Relaxed structures: Cr(110) on AlF3(11−20) (rhombohedral trifluoride structure)

The metal film is strained to fit the substrate, and the learned potential PET-MAD placed it. DFT then relaxed the substrate's upper half and the film's two nearest planes, with the rest of the film rigid.

The substrate's slab alone (8 Al and 24 F atoms), relaxed in r2SCAN+rVV10:
32
Lattice="0.2838 4.9942 0 -6.9337 0 0 0 0 28.1628" pbc="T T F"
F -3.936 0.873 5.5
F -6.182 4.122 5.5
F -1.734 0 6.392
Al -3.481 0.057 6.85
Al -6.637 4.937 6.851
F -5.201 0 7.476
F -0.208 1.531 7.646
F -2.976 3.464 7.646
F -3.035 1.031 8.248
F -0.15 3.963 8.249
F -5.059 2.497 8.707
Al -6.786 2.47 9.167
Al -3.332 2.525 9.167
F -1.592 2.497 9.636
F -6.526 0.996 10.129
F -3.591 3.998 10.129
F -3.71 1.528 10.636
F -6.406 3.469 10.634
F -1.452 4.99 11.106
Al -3.473 0.033 11.578
Al -6.648 4.962 11.578
F -5.202 0.005 12.03
F -0.299 1.472 12.481
F -2.895 3.536 12.505
F -3.118 0.971 13.103
F -0.067 4.028 13.101
F -5.06 2.509 13.274
Al -6.782 2.43 13.886
Al -3.336 2.557 13.899
F -1.589 2.507 14.362
F -6.337 1.528 15.19
F -3.8 3.349 15.261

The substrate's slab alone (8 Al and 24 F atoms), relaxed in r2SCAN+rVV10:
32
Lattice="0.2838 4.9942 0 -6.9337 0 0 0 0 28.1628" pbc="T T F"
F -3.936 0.873 5.5
F -6.182 4.122 5.5
F -1.734 0 6.392
Al -3.481 0.057 6.85
Al -6.637 4.937 6.851
F -5.201 0 7.476
F -0.208 1.531 7.646
F -2.976 3.464 7.646
F -3.035 1.031 8.248
F -0.15 3.963 8.249
F -5.059 2.497 8.707
Al -6.786 2.47 9.167
Al -3.332 2.525 9.167
F -1.592 2.497 9.636
F -6.526 0.996 10.129
F -3.591 3.998 10.129
F -3.709 1.528 10.637
F -6.409 3.466 10.637
F -1.734 0 11.107
Al -3.472 0.032 11.578
Al -6.646 4.962 11.578
F -5.201 0 12.027
F -0.293 1.462 12.497
F -2.891 3.532 12.498
F -3.118 0.965 13.104
F -0.065 4.029 13.104
F -5.059 2.497 13.266
Al -6.779 2.438 13.893
Al -3.339 2.555 13.894
F -1.591 2.497 14.355
F -6.322 1.612 15.238
F -3.796 3.377 15.241

The strained film alone (24 Cr atoms), relaxed in r2SCAN+rVV10:
24
Lattice="0.2838 4.9942 0 -6.9337 0 0 0 0 28.1628" pbc="T T F"
Cr -1.832 0.684 17.373
Cr -4.096 1.516 17.373
Cr -6.36 2.349 17.373
Cr -1.69 3.181 17.373
Cr -3.954 4.014 17.373
Cr -6.218 4.846 17.373
Cr -5.299 0.684 19.49
Cr -0.629 1.517 19.49
Cr -2.893 2.349 19.49
Cr -5.157 3.181 19.49
Cr -0.487 4.014 19.49
Cr -2.751 4.846 19.49
Cr -1.832 0.684 21.61
Cr -4.096 1.516 21.61
Cr -6.36 2.349 21.61
Cr -1.69 3.181 21.61
Cr -3.954 4.013 21.61
Cr -6.218 4.846 21.61
Cr -5.299 0.684 23.692
Cr -0.629 1.516 23.692
Cr -2.893 2.349 23.692
Cr -5.157 3.181 23.692
Cr -0.487 4.013 23.692
Cr -2.751 4.846 23.692
